Relaxed point defects in CuSSr2F3 (P4/nmm)

Each is one defect in a periodic cell, named by the atoms that it adds and removes. Nearby atoms may have rearranged, and its site needn't be the most stable one. Unless it was free, the lattice is the bulk crystal's, which may come from another functional.

Sr in place of one F atom (Cu16F47S16Sr33, charge +2, atomic moments summing to 0.2 μB), relaxed in r2SCAN:
112
Lattice="8.0158 8.0158 0 -8.0158 8.0158 0 0 0 14.3901" pbc="T T T"
Cu 1.005 3.077 0.034
Cu -0.977 5.043 0.011
Cu 2.997 5.045 0.009
Cu -4.94 9.018 0.047
Cu -0.971 9.018 0.009
Cu 2.996 9.018 0.004
Cu 6.949 9.018 0.047
Cu -0.977 12.993 0.01
Cu 2.997 12.991 0.009
Cu 1.005 14.959 0.034
S -2.998 5.009 1.315
S -7.01 9.018 1.298
S -2.998 13.026 1.315
S 1.011 5.031 1.352
S -2.978 9.018 1.351
S 1.013 9.018 1.36
S 4.995 9.018 1.353
S 1.011 13.005 1.352
Sr -1.026 3.037 2.744
Sr -4.977 6.989 2.749
Sr -4.977 11.046 2.749
Sr -1.026 14.999 2.744
Sr -0.982 7.02 2.789
Sr 3.006 7.023 2.791
Sr -0.981 11.014 2.789
Sr 3.006 11.013 2.791
F -2.999 3.005 4.233
F 1.001 3.037 4.187
F -5.006 5.014 4.233
F -0.99 5.008 4.234
F 3.01 5.005 4.233
F -2.995 7.017 4.227
F 1.013 7.01 4.246
F 5.017 7.015 4.233
F -4.98 9.017 4.199
F -0.984 9.017 4.238
F 3.016 9.017 4.247
F 6.973 9.019 4.178
F -2.995 11.017 4.227
F 1.013 11.024 4.247
F -0.989 13.026 4.235
F 1.002 14.999 4.187
Sr 0.978 1.002 5.403
Sr -2.998 5.012 5.645
Sr -2.997 13.024 5.645
Sr 1.011 5.028 5.683
Sr -2.959 9.018 5.665
Sr 1.013 9.017 5.692
Sr 4.997 9.018 5.681
Sr 1.012 13.007 5.683
F -0.93 1.001 7.232
F 1.028 2.94 7.229
F -0.999 5.038 7.169
F 3.021 5.052 7.173
F -2.977 7.012 7.171
F 1.009 7.014 7.184
F 4.988 7.01 7.169
F -6.987 7.08 7.228
F -0.991 9.017 7.178
F 3.015 9.018 7.183
F -2.976 11.024 7.171
F 1.01 11.021 7.184
F 4.989 11.025 7.169
F -0.998 12.997 7.169
F 3.022 12.983 7.173
Sr -6.976 9.017 8.649
Sr -1.19 3.201 8.679
Sr 3.22 3.244 8.706
Sr -4.796 6.776 8.706
Sr -0.959 7.052 8.667
Sr 2.974 7.057 8.671
Sr -0.959 10.983 8.667
Sr 2.975 10.978 8.67
Sr -1.19 14.834 8.679
F 1.016 2.97 10.047
F -7 7.048 10.047
F -0.935 1.001 10.061
F 1.005 7.017 10.137
F -5.052 9.017 10.076
F -0.997 9.017 10.14
F 3.014 9.018 10.143
F 1.006 11.018 10.137
F -1.007 5.045 10.163
F 3.025 5.071 10.187
F -2.956 6.994 10.175
F 4.983 7.007 10.162
F -2.956 11.04 10.175
F 4.984 11.028 10.162
F -1.006 12.989 10.164
F 3.027 12.964 10.187
Sr 1.005 5.032 11.612
Sr -2.983 9.017 11.611
Sr 1.01 9.018 11.606
Sr 5.002 9.018 11.609
Sr 1.006 13.003 11.612
Sr -2.994 5.003 11.685
Sr -2.994 13.032 11.685
Sr -7.005 9.018 11.929
S -0.993 3.005 13.037
S 3.01 3.008 13.038
S -5.006 7.012 13.038
S -0.987 7.022 13.031
S 3.008 7.023 13.029
S -0.987 11.015 13.03
S 3.008 11.013 13.029
S -0.993 15.031 13.037
Cu -2.975 7.034 14.385
Cu 1.011 7.037 14.384
Cu 4.992 7.036 14.386
Cu -2.975 11.003 14.385
Cu 1.011 10.999 14.384
Cu 4.991 11 14.386

Sr in place of one F atom (Cu16F47S16Sr33, charge -2, atomic moments summing to 0.2 μB), relaxed in r2SCAN:
112
Lattice="8.0158 8.0158 0 -8.0158 8.0158 0 0 0 14.3901" pbc="T T T"
S -0.049 1.012 0.216
Cu 1.408 2.814 0.322
Cu -6.752 7.121 0.255
Cu 5.675 9.024 0.484
Cu -5.001 8.95 0.637
S -3.015 5.07 1.171
S -3.006 13.005 1.228
S 1.045 5.059 1.32
S 1.204 9.037 1.306
S 1.008 13.006 1.335
S -2.724 9.045 1.367
Sr -1.14 3.538 2.622
Sr 3.125 7.103 2.743
S 5.642 9.074 2.738
Sr -4.685 11.197 2.746
Sr 0.685 0.913 2.831
Sr -4.671 6.79 2.753
Sr -0.834 7.152 2.759
Sr -0.821 10.931 2.758
Sr 3.214 10.928 2.792
Sr -1.195 14.548 2.826
F -6.725 6.907 4.009
F 1.127 7.043 4.237
F 1.143 11.015 4.226
F 0.669 2.853 4.288
F -4.892 4.931 4.297
F 2.974 4.922 4.317
F -0.952 5.238 4.299
F -2.876 7.071 4.307
F -0.897 9.034 4.3
F 3.041 9.021 4.333
F -2.869 10.985 4.291
F -2.871 3.217 4.434
F 4.884 6.75 4.358
F -0.958 12.805 4.378
F 7.285 7.973 4.917
Sr 1.018 5.023 5.726
Sr -2.945 9.033 5.741
Sr 1.094 9.037 5.729
Sr 5.139 8.976 5.659
Sr 1.073 13.053 5.697
Sr -2.961 5.077 5.837
Sr -2.993 12.962 5.842
Sr -6.994 9.032 6.058
F -2.974 3.023 7.224
F -0.958 5.038 7.224
F 3.002 4.996 7.226
F -4.986 5.057 7.219
F 1.021 7.027 7.161
F 5.035 6.997 7.221
F -3.003 7.085 7.244
F -0.95 9.036 7.156
F 3.076 9.021 7.184
F -3.012 10.976 7.243
F 1.041 11.044 7.15
F -0.948 13.029 7.199
F 1.002 3.063 7.269
F -6.982 6.986 7.27
F -4.95 9.024 7.274
F -0.996 1.07 7.373
Sr -0.975 11.014 8.642
Sr 2.987 3.005 8.749
Sr 3.016 7.043 8.669
Sr 6.992 7.025 8.738
Sr -0.984 7.07 8.662
Sr 3.025 11.02 8.661
Sr -1.04 3.047 8.783
Sr -5.018 7.042 8.755
F -1.046 5.113 10.048
F 0.994 11.024 10.047
F -1.037 12.978 10.017
F 2.949 5.016 10.063
F 0.992 7.05 10.059
F 4.97 7.015 10.094
F -3.005 7.098 10.095
F -1.011 9.044 10.101
F 3.017 9.032 10.113
F -3.002 10.98 10.075
F 4.958 11.058 10.118
F 2.95 13.05 10.066
F -1.013 1.018 10.194
F 0.98 2.995 10.164
F -7.035 7.065 10.16
F -5.066 9.037 10.188
Sr 4.949 4.96 11.506
Sr -3.079 5.099 11.526
Sr 1.006 9.043 11.544
Sr 0.924 13.041 11.545
Sr 0.933 5.026 11.555
Sr -3.034 9.047 11.61
Sr 5.034 9.025 11.668
Sr 0.903 1.019 11.788
S -1.202 3.388 12.833
S 2.834 11.099 12.843
S -1.198 14.694 12.803
S 2.842 6.957 12.857
S -0.998 7.138 12.948
S -4.973 7.039 13.035
S -4.969 11.049 12.999
S -1.004 10.957 12.972
Cu 4.827 6.896 14.095
Cu 4.814 11.146 14.068
Cu -0.868 5.199 14.249
Cu 2.95 5.024 14.276
Cu -2.951 7.149 14.33
Cu 1.012 7.082 14.328
Cu 3.329 9.019 14.334
Cu -3.002 10.952 14.327
Cu 1.049 11.024 14.348
Cu -0.907 12.934 14.281
Cu 2.934 13.017 14.268
Cu -0.802 9.045 14.356

Sr in place of one S atom (Cu16F48S15Sr33, charge +2), relaxed in r2SCAN:
112
Lattice="8.0158 8.0158 0 -8.0158 8.0158 0 0 0 14.3901" pbc="T T T"
Cu -0.769 1.002 0.054
Cu 1 2.779 0.054
Cu -7.016 7.24 0.054
Cu -5.244 9.019 0.058
S -3.004 5.007 1.241
S 5.01 5.009 1.241
S 1.004 4.935 1.347
S 1 9.021 1.294
S 1.004 13.106 1.35
S -3.091 9.015 1.362
S 5.087 9.015 1.363
Sr -7.012 9.016 2.595
Sr -1.261 3.264 2.737
Sr 3.27 3.271 2.74
Sr -4.742 6.747 2.741
Sr 6.747 6.75 2.74
Sr -0.961 7.055 2.789
Sr 2.967 7.056 2.79
Sr -0.963 10.979 2.789
Sr 2.968 10.977 2.789
F -0.921 0.997 4.043
F 1.007 2.928 4.041
F -7.012 7.086 4.043
F -5.086 9.016 4.044
F 1.002 7.022 4.24
F -0.995 9.017 4.242
F 2.999 9.018 4.244
F 1.003 11.014 4.239
F -1.013 5.055 4.277
F 3.019 5.058 4.28
F -2.956 6.998 4.282
F 4.963 7 4.282
F -2.959 11.034 4.281
F 4.967 11.033 4.279
F -1.015 12.977 4.278
F 3.023 12.975 4.28
Sr 1.002 5.028 5.716
Sr -2.987 9.017 5.718
Sr 1.002 9.018 5.74
Sr 4.993 9.017 5.718
Sr 1.003 13.007 5.715
Sr -3.003 5.008 5.794
Sr 5.011 5.01 5.793
Sr -7.013 9.017 5.86
F 1.003 3.009 7.155
F -0.986 5.002 7.197
F 2.992 5.003 7.196
F -3.012 7.027 7.197
F 1.002 7.005 7.179
F 5.018 7.028 7.198
F -5.006 9.018 7.157
F -1.01 9.018 7.18
F 3.015 9.018 7.18
F 7.012 9.018 7.156
F -3.013 11.007 7.197
F 1.002 11.031 7.179
F 5.018 11.007 7.198
F -0.986 13.033 7.196
F 2.993 13.032 7.195
F 1.003 15.025 7.156
Sr -1.007 3.013 8.683
Sr 3.012 3.013 8.683
Sr -5.003 7.006 8.682
Sr -0.998 7.017 8.669
Sr 3.003 7.017 8.669
Sr -0.998 11.02 8.668
Sr 3.003 11.019 8.668
Sr -1.007 15.022 8.682
F -0.995 1.002 10.127
F -3.003 3.011 10.132
F 1.003 3.002 10.129
F -5.005 5.012 10.135
F -1.005 5.008 10.135
F 3.01 5.008 10.135
F -7.013 7.019 10.128
F -3.008 7.009 10.134
F 1.002 7.01 10.126
F 5.013 7.009 10.133
F -5.016 9.018 10.126
F -1.007 9.019 10.125
F 3.01 9.019 10.125
F -3.009 11.028 10.133
F 1.002 11.028 10.125
F -1.006 13.028 10.136
Sr -3.016 9.019 11.546
Sr 5.019 9.018 11.546
Sr 1.002 1.003 11.571
Sr -3.005 5.009 11.571
Sr 1.002 5.003 11.553
Sr 5.01 5.01 11.572
Sr 1.001 9.019 11.552
Sr 1.002 13.034 11.552
S -0.993 7.023 13.019
S 2.993 7.024 13.016
S -0.995 11.018 13.023
S 2.994 11.017 13.019
S -0.999 3 13.079
S 2.998 3.002 13.077
S -5.019 7.022 13.075
S 7.018 7.022 13.077
Cu -0.927 5.059 14.327
Cu 2.939 5.061 14.33
Cu -2.967 7.095 14.309
Cu 4.96 7.097 14.307
Cu -1.066 9.018 14.347
Cu 3.065 9.018 14.348
Cu -2.969 10.933 14.31
Cu 4.961 10.927 14.309
Cu -0.926 12.987 14.33
Cu 2.938 12.985 14.33
Cu 1.003 6.976 14.368
Cu 1.002 11.071 14.363

Sr in place of one S atom (Cu16F48S15Sr33, charge +4), relaxed in r2SCAN:
112
Lattice="8.0158 8.0158 0 -8.0158 8.0158 0 0 0 14.3901" pbc="T T T"
Cu -1.015 9.018 0.007
Cu 3.018 9.019 0.007
S -3.006 5.009 1.246
S 5.009 5.011 1.244
S 1.003 9.018 1.333
S 1.001 5.047 1.458
S -2.964 9.018 1.467
S 4.971 9.018 1.467
S 1.003 12.986 1.46
Sr 1.003 1.004 2.125
Sr -1.286 3.287 2.807
Sr -4.724 6.733 2.806
Sr 6.73 6.734 2.804
Sr -4.726 11.301 2.805
Sr -0.953 7.062 2.877
Sr 2.957 7.063 2.875
Sr -0.952 10.972 2.877
Sr 2.957 10.973 2.878
F -7.013 7.181 3.746
F -0.836 1.002 3.76
F 1.003 2.84 3.75
F -5.174 9.017 3.761
F 3.018 5.049 4.331
F -1.014 5.05 4.333
F -2.963 7.001 4.335
F 1.003 7.028 4.291
F 4.968 7.002 4.332
F -0.987 9.017 4.294
F 2.991 9.017 4.293
F -2.963 11.033 4.332
F 1.003 11.006 4.292
F 4.968 11.035 4.335
F -1.012 12.987 4.331
F 3.018 12.987 4.333
Sr 1.002 1.002 5.677
Sr 1.003 5.052 5.763
Sr -2.963 9.018 5.765
Sr 1.002 9.017 5.799
Sr 4.968 9.018 5.765
Sr 1.002 12.981 5.764
Sr -3.006 5.01 5.855
Sr 5.011 5.01 5.853
F -0.972 1.001 7.067
F 1.003 2.977 7.065
F -7.014 7.042 7.065
F -5.039 9.018 7.068
F -0.978 4.996 7.227
F 2.984 4.998 7.225
F -3.019 7.036 7.228
F 1.003 7.001 7.211
F 5.022 7.036 7.226
F -1.014 9.017 7.212
F 3.019 9.017 7.212
F -3.018 11 7.226
F 1.002 11.033 7.211
F 5.024 10.999 7.228
F -0.979 13.037 7.226
F 2.983 13.038 7.227
Sr -0.983 2.987 8.647
Sr 2.989 2.99 8.647
Sr -5.029 7.032 8.648
Sr 7.031 7.03 8.647
Sr -1.006 7.009 8.674
Sr 3.011 7.008 8.674
Sr -1.007 11.027 8.674
Sr 3.011 11.026 8.674
F -0.989 1.001 10.126
F -2.98 3.015 10.143
F 1.003 2.994 10.128
F -5.001 5.036 10.146
F -1.01 4.983 10.145
F 3.016 4.984 10.146
F -7.015 7.026 10.129
F -3.032 7.005 10.144
F 1.003 7.016 10.116
F 5.036 7.003 10.145
F -5.023 9.019 10.126
F -0.999 9.018 10.117
F 3.003 9.017 10.117
F -3.032 11.033 10.145
F 1.002 11.02 10.116
F -1.012 13.052 10.147
Sr -3.006 5.01 11.542
Sr 1.002 5.034 11.479
Sr 5.01 5.01 11.543
Sr -2.984 9.018 11.476
Sr 1.002 9.018 11.522
Sr 4.988 9.017 11.476
Sr 1.002 13.002 11.479
Sr 1.002 1.002 11.572
S -0.978 7.036 12.988
S 2.983 7.035 12.99
S -0.978 11 12.989
S 2.983 11 12.988
S -0.947 2.948 13.214
S -5.065 7.072 13.218
S 7.07 7.073 13.219
S -5.066 10.962 13.217
Cu 0.999 3.437 14.286
Cu -2.863 7.052 14.322
Cu 4.868 7.058 14.323
Cu -4.571 9.018 14.303
Cu 6.58 9.02 14.301
Cu -2.862 10.985 14.322
Cu 4.866 10.98 14.328
Cu 1.003 14.594 14.288
Cu -0.961 5.169 14.365
Cu 2.961 5.162 14.358
Cu 1.002 7.029 14.38
Cu 1.002 11.01 14.382
Cu -0.96 12.871 14.361
Cu 2.967 12.868 14.362

Sr in place of one S atom (Cu16F48S15Sr33, charge -2), relaxed in r2SCAN:
112
Lattice="8.0158 8.0158 0 -8.0158 8.0158 0 0 0 14.3901" pbc="T T T"
Cu -7.012 7.254 0.44
Cu -0.731 1.068 0.509
Cu 1.001 2.845 0.495
Cu -5.282 9.083 0.507
S -3.006 5.005 1.209
S -3.006 13.015 1.215
S -2.871 9.014 1.334
S 4.874 9.009 1.327
S 1.003 5.181 1.36
S 1.002 9.018 1.385
S 1.004 12.857 1.361
Sr -1.244 3.251 2.706
Sr 3.243 3.253 2.707
Sr -4.772 6.775 2.664
Sr -0.965 7.064 2.73
Sr 2.967 7.066 2.732
Sr -0.96 10.97 2.73
Sr 2.966 10.971 2.727
Sr -1.238 14.791 2.659
Sr 1.003 1.002 2.764
F -0.974 1.016 4.237
F 1.005 2.993 4.225
F -7.014 7.036 4.218
F -5.036 9.025 4.235
F -1.015 5.078 4.287
F 3.018 5.08 4.287
F -2.958 7.005 4.269
F 1 7.029 4.26
F 4.965 7.007 4.268
F -0.994 9.016 4.267
F 3 9.017 4.267
F -2.943 11.032 4.281
F 1.004 11.007 4.26
F 4.945 11.033 4.281
F -1.01 12.974 4.268
F 3.017 12.974 4.269
Sr -3.01 5.013 5.745
Sr 1.002 5.02 5.692
Sr -3.004 9.017 5.689
Sr 1.003 9.018 5.693
Sr 5.01 9.017 5.69
Sr -2.999 13.029 5.743
Sr 1.003 13.02 5.68
Sr 1.003 1.005 5.908
F -2.988 2.996 7.177
F 1.003 3.021 7.213
F -5.023 5.024 7.176
F -0.993 4.994 7.18
F 2.999 4.995 7.178
F -3.023 7.025 7.178
F 1.003 7.013 7.155
F 5.029 7.024 7.178
F -4.997 9.017 7.217
F -1.005 9.016 7.152
F 3.011 9.015 7.152
F 7.004 9.016 7.217
F -3.02 11.013 7.175
F 1.004 11.024 7.15
F -0.987 13.04 7.176
F 1.003 15.017 7.208
Sr -0.996 7.02 8.639
Sr 3.003 7.02 8.64
Sr -0.994 11.011 8.635
Sr 3.002 11.01 8.637
Sr -1 3.001 8.727
Sr -5.013 7.013 8.726
Sr -5.009 11.018 8.726
Sr -0.998 15.028 8.725
F -0.978 0.996 10.142
F 1.004 2.983 10.131
F -0.993 5.037 10.053
F 2.999 5.038 10.053
F -7.014 7.028 10.134
F -2.978 7.019 10.056
F 1.002 7.015 10.068
F 4.985 7.02 10.057
F -5.032 9.013 10.139
F -0.999 9.015 10.071
F 3.006 9.015 10.073
F -2.974 11.005 10.054
F 1.004 11.011 10.066
F 4.982 11.004 10.057
F -0.991 12.991 10.051
F 2.999 12.991 10.051
Sr 1.002 9.014 11.547
Sr -3.003 13.019 11.55
Sr -3.006 5.004 11.552
Sr 1.003 4.998 11.568
Sr -3.016 9.012 11.574
Sr 5.022 9.009 11.58
Sr 1.002 13.028 11.567
Sr -7.013 9.012 11.824
S -1.099 3.107 12.843
S 3.107 3.106 12.841
S -4.917 6.895 12.851
S -1.104 14.908 12.865
S -0.981 7.031 12.98
S 2.978 7.03 12.975
S -0.98 10.99 12.977
S 2.985 10.991 12.977
Cu -0.869 4.934 14.291
Cu 2.874 4.934 14.29
Cu -3.069 7.149 14.262
Cu 1.001 7.07 14.312
Cu 5.038 7.113 14.271
Cu -0.94 9.015 14.346
Cu 2.941 9.016 14.346
Cu -3.074 10.89 14.273
Cu 5.079 10.891 14.272
Cu 1.003 10.972 14.309
Cu -0.86 13.07 14.289
Cu 2.866 13.084 14.285

Sr in place of one S atom (Cu16F48S15Sr33, charge +1, atomic moments summing to 0.5 μB), relaxed in r2SCAN:
112
Lattice="8.0158 8.0158 0 -8.0158 8.0158 0 0 0 14.3901" pbc="T T T"
Cu 1.003 2.777 0.099
Cu -7.013 7.241 0.098
Cu -0.773 1.002 0.161
Cu -5.234 9.018 0.161
S -3.006 5.01 1.224
S 5.01 5.01 1.223
S 1.003 4.931 1.332
S 1.001 9.019 1.321
S 1.003 13.107 1.334
S -2.931 9.017 1.373
S 4.932 9.017 1.376
Sr -7.012 9.016 2.626
Sr -1.279 3.225 2.697
Sr -4.731 6.793 2.699
Sr 6.734 6.794 2.698
Sr -4.73 11.242 2.698
Sr -0.955 7.048 2.778
Sr 2.959 7.049 2.779
Sr -0.955 10.986 2.778
Sr 2.96 10.987 2.778
F -0.956 1.002 4.091
F 1.005 2.933 4.07
F -7.014 7.085 4.072
F -5.053 9.016 4.092
F 1.002 7.014 4.244
F 1.003 11.022 4.244
F -1.015 5.033 4.256
F 3.021 5.035 4.257
F -2.947 6.999 4.272
F 4.951 7.002 4.272
F -0.983 9.017 4.252
F 2.987 9.019 4.253
F -2.947 11.034 4.272
F 4.953 11.036 4.271
F -1.016 13.001 4.257
F 3.021 13.001 4.258
Sr 1.003 5.009 5.693
Sr -2.989 9.017 5.706
Sr 1.002 9.018 5.736
Sr 4.994 9.018 5.706
Sr 1.002 13.026 5.693
Sr -3.005 5.009 5.772
Sr 5.01 5.01 5.771
Sr 1.003 1.001 5.865
F 1.003 3.008 7.171
F -0.987 4.998 7.188
F 2.992 4.998 7.187
F -3.015 7.025 7.192
F 1.003 6.997 7.169
F 5.019 7.026 7.191
F -5.005 9.018 7.175
F -1.01 9.017 7.182
F 3.014 9.018 7.181
F 7.01 9.017 7.174
F -3.015 11.01 7.191
F 1.002 11.038 7.17
F 5.02 11.009 7.192
F -0.988 13.038 7.187
F 2.992 13.037 7.188
F 1.002 15.027 7.172
Sr -1.008 3.012 8.694
Sr 3.013 3.013 8.693
Sr -5.003 7.007 8.694
Sr -0.998 7.013 8.665
Sr 3.003 7.013 8.664
Sr 7.007 7.007 8.693
Sr -0.999 11.023 8.664
Sr 3.003 11.022 8.664
F -0.993 1.002 10.132
F -3.009 3.011 10.126
F 1.002 2.998 10.139
F -5.008 5.009 10.131
F -1.004 5.01 10.131
F 3.009 5.01 10.13
F -7.014 7.022 10.139
F -3.002 7.008 10.127
F 1.002 7.006 10.114
F 5.006 7.008 10.127
F -5.019 9.018 10.132
F -1.007 9.018 10.117
F 3.011 9.018 10.117
F -3.002 11.028 10.127
F 1.002 11.03 10.114
F -1.004 13.026 10.13
Sr 1.002 1.002 11.623
Sr -3.006 5.009 11.585
Sr 1.003 5 11.568
Sr 5.01 5.01 11.585
Sr -3.015 9.018 11.562
Sr 1.002 9.018 11.552
Sr 5.019 9.017 11.563
Sr 1.002 13.036 11.568
S -0.976 7.026 13.003
S 2.979 7.026 13.002
S -0.976 11.012 13.004
S 2.979 11.012 13.003
S -1.028 3.001 13.063
S -4.986 7.019 13.059
S 6.988 7.02 13.062
S -4.985 11.018 13.061
Cu -0.93 5.056 14.31
Cu 2.938 5.056 14.31
Cu -2.961 7.125 14.301
Cu 4.961 7.127 14.303
Cu -2.96 10.906 14.301
Cu 4.96 10.904 14.303
Cu -0.929 12.985 14.311
Cu 2.937 12.983 14.311
Cu 1.002 6.983 14.366
Cu -0.997 9.018 14.38
Cu 2.999 9.017 14.38
Cu 1.002 11.056 14.365

Sr in place of one S atom (Cu16F48S15Sr33, charge -1, atomic moments summing to 0.6 μB), relaxed in r2SCAN:
112
Lattice="8.0158 8.0158 0 -8.0158 8.0158 0 0 0 14.3901" pbc="T T T"
Cu -7.016 7.252 0.336
Cu -0.782 1.008 0.403
Cu 1.001 2.781 0.359
Cu -5.236 9.053 0.399
S -3.001 5.007 1.216
S 5.006 5.007 1.218
S 1.004 5.07 1.347
S -2.854 9.018 1.346
S 4.857 9.019 1.347
S 1.002 12.958 1.344
S 1.002 9.016 1.356
Sr 1.002 1.003 2.716
Sr -1.264 3.224 2.691
Sr -4.75 6.798 2.672
Sr 6.754 6.795 2.675
Sr -0.956 7.052 2.743
Sr 2.96 7.054 2.744
Sr -0.955 10.983 2.743
Sr 2.959 10.985 2.743
Sr -4.748 11.241 2.692
F -0.978 1.012 4.187
F 1.004 2.97 4.174
F -7.015 7.056 4.171
F -5.034 9.022 4.187
F -1.015 5.051 4.268
F 3.019 5.053 4.269
F -2.947 7.004 4.267
F 1.002 7.02 4.251
F 4.951 7.008 4.269
F -0.985 9.016 4.259
F 2.99 9.019 4.259
F -2.939 11.032 4.274
F 1.003 11.017 4.253
F 4.943 11.035 4.273
F -1.014 12.99 4.263
F 3.019 12.993 4.261
Sr -3.008 5.013 5.748
Sr 1.003 5.011 5.687
Sr 5.013 5.013 5.749
Sr -2.995 9.018 5.692
Sr 1.003 9.018 5.707
Sr 5 9.019 5.693
Sr 1.003 13.029 5.681
Sr 1.003 1.004 5.892
F -2.993 2.998 7.182
F 1.003 3.017 7.201
F -5.022 5.025 7.18
F -0.991 4.997 7.181
F 2.997 4.997 7.181
F -3.019 7.025 7.183
F 1.003 7.006 7.158
F 5.023 7.026 7.183
F -4.998 9.019 7.202
F -1.005 9.017 7.166
F 3.01 9.018 7.166
F 7.004 9.019 7.202
F -3.017 11.013 7.181
F 1.003 11.032 7.155
F -0.989 13.041 7.181
F 1.003 15.022 7.2
Sr 3.002 7.017 8.65
Sr -0.995 11.019 8.648
Sr 3.001 11.02 8.65
Sr -1.004 3.008 8.715
Sr -5.008 7.012 8.714
Sr -0.997 7.016 8.651
Sr 7.013 7.012 8.714
Sr -5.005 11.024 8.714
F -0.984 1 10.135
F 1.003 2.987 10.131
F -0.998 5.028 10.087
F 3.004 5.029 10.084
F -7.013 7.031 10.135
F -2.987 7.016 10.086
F 1.002 7.011 10.086
F 4.992 7.016 10.083
F -5.027 9.016 10.135
F -1.002 9.017 10.089
F 3.007 9.018 10.09
F -2.983 11.017 10.081
F 1.003 11.022 10.086
F 4.99 11.018 10.085
F -0.996 13.007 10.084
F 3.002 13.008 10.086
Sr 1.002 9.016 11.548
Sr -3.006 5.008 11.575
Sr 1.004 4.996 11.57
Sr -3.017 9.017 11.572
Sr 5.022 9.014 11.573
Sr -3.003 13.024 11.571
Sr 1.001 13.037 11.574
Sr -7.013 9.016 11.747
S -1.065 3.061 12.926
S -4.949 6.945 12.944
S 6.942 6.942 12.938
S -4.937 11.085 12.915
S -0.983 7.022 12.99
S 2.984 7.024 12.988
S -0.982 11.001 12.985
S 2.989 11.002 12.985
Cu -0.888 4.963 14.299
Cu 2.898 4.967 14.298
Cu 1.001 7.026 14.319
Cu 5.03 7.144 14.283
Cu -3.038 7.151 14.278
Cu -0.939 9.017 14.345
Cu 2.943 9.018 14.345
Cu -3.05 10.889 14.279
Cu 5.056 10.888 14.28
Cu 1.003 11.012 14.316
Cu -0.904 13.039 14.3
Cu 2.907 13.04 14.301

Sr in place of one Cu atom (Cu15F48S16Sr33, charge +1), loosely relaxed in r2SCAN:
112
Lattice="8.0158 8.0158 0 -8.0158 8.0158 0 0 0 14.3901" pbc="T T T"
Cu 0.784 3.154 0.043
Cu -1.002 5.004 0.006
Cu 3.004 5.087 0.049
Cu 3.006 9.017 0.001
Cu 3.001 12.93 0.049
Cu -1.003 13.021 0.005
S -3.013 4.978 1.388
S 1.006 5.043 1.378
S 5.01 5.036 1.38
S 1.025 9.021 1.367
S 4.987 9.018 1.368
S 1.004 12.997 1.389
S 0.776 1.042 1.469
S -2.78 9.028 1.463
Sr 3.006 7.046 2.82
Sr 6.979 7.017 2.847
Sr 3.003 10.986 2.822
Sr -1.044 3.01 2.866
Sr 3.004 3.093 2.92
Sr -5.008 6.928 2.923
Sr -0.966 7.017 2.851
Sr -0.966 11.023 2.857
F -5.01 9.018 4.234
F 0.998 3.022 4.282
F -1.003 5.015 4.28
F 3.005 5.047 4.288
F -3.002 7.002 4.276
F 1.019 7.015 4.27
F 4.994 7.014 4.268
F -0.985 9.018 4.294
F 3.005 9.015 4.269
F 6.996 9.017 4.295
F -3.004 11.035 4.277
F 1.019 11.02 4.272
F 4.987 11.02 4.277
F -1.002 13.029 4.275
F 3.006 12.99 4.288
F 0.998 15.019 4.272
Sr 0.996 1.002 5.731
Sr -3.003 5.001 5.746
Sr 0.998 5.021 5.746
Sr 5.014 5.02 5.743
Sr -3 9.018 5.731
Sr 1.008 9.016 5.735
Sr 5.002 9.014 5.736
Sr 0.997 13.016 5.743
F -1.001 1.001 7.195
F 1.004 3.004 7.196
F -5.011 5.011 7.194
F -1.002 5.009 7.195
F 3.007 5.007 7.196
F -7.013 7.014 7.194
F -3.008 7.015 7.196
F 1.004 7.015 7.196
F 5.007 7.013 7.195
F -5.01 9.017 7.197
F -1.004 9.016 7.194
F 3.005 9.014 7.194
F -3.008 11.02 7.194
F 1.004 11.019 7.191
F 5.009 11.018 7.193
F -1.002 13.025 7.193
Sr -1.01 3.009 8.643
Sr -0.992 7.008 8.645
Sr 7.004 7.009 8.642
Sr -0.993 11.024 8.64
Sr 3.007 11.011 8.648
Sr 3.007 3.012 8.659
Sr -5.01 7.007 8.658
Sr 3.005 7.018 8.655
F 0.991 3.009 10.115
F -0.999 5.008 10.114
F 3.007 5.025 10.1
F -2.994 7.008 10.115
F 1.003 7.026 10.12
F 5.01 7.03 10.117
F -0.965 9.016 10.099
F 3.007 9.016 10.12
F 6.978 9.017 10.1
F -2.991 11.025 10.11
F 1.004 10.998 10.109
F 5.009 11 10.112
F -1.002 13.024 10.108
F 3.007 13.005 10.093
F 0.989 15.024 10.113
F -5.01 9.016 10.163
Sr 0.911 1.002 11.467
Sr -3.004 4.964 11.528
Sr 1.005 5.043 11.542
Sr 5.012 5.048 11.534
Sr -2.914 9.021 11.465
Sr 1.002 12.977 11.523
Sr 1.037 9.014 11.565
Sr 4.976 9.016 11.567
S 3.028 3.24 12.937
S -5.02 6.77 12.936
S -1.035 3.005 12.997
S -0.975 7.021 13.006
S 3.007 7.038 13.028
S 6.985 7.023 13.008
S -0.958 11.019 12.993
S 3.009 10.994 13.024
Cu -2.846 6.788 14.347
Cu 0.85 14.796 14.326
Cu 1.019 7.041 14.384
Cu 4.992 7.036 14.385
Sr -5.007 9.018 14.388
Cu -0.94 9.017 14.356
Cu 6.946 9.015 14.362
Cu 1.018 10.989 14.379
Cu 4.995 10.994 14.383
Cu -2.801 11.191 14.381
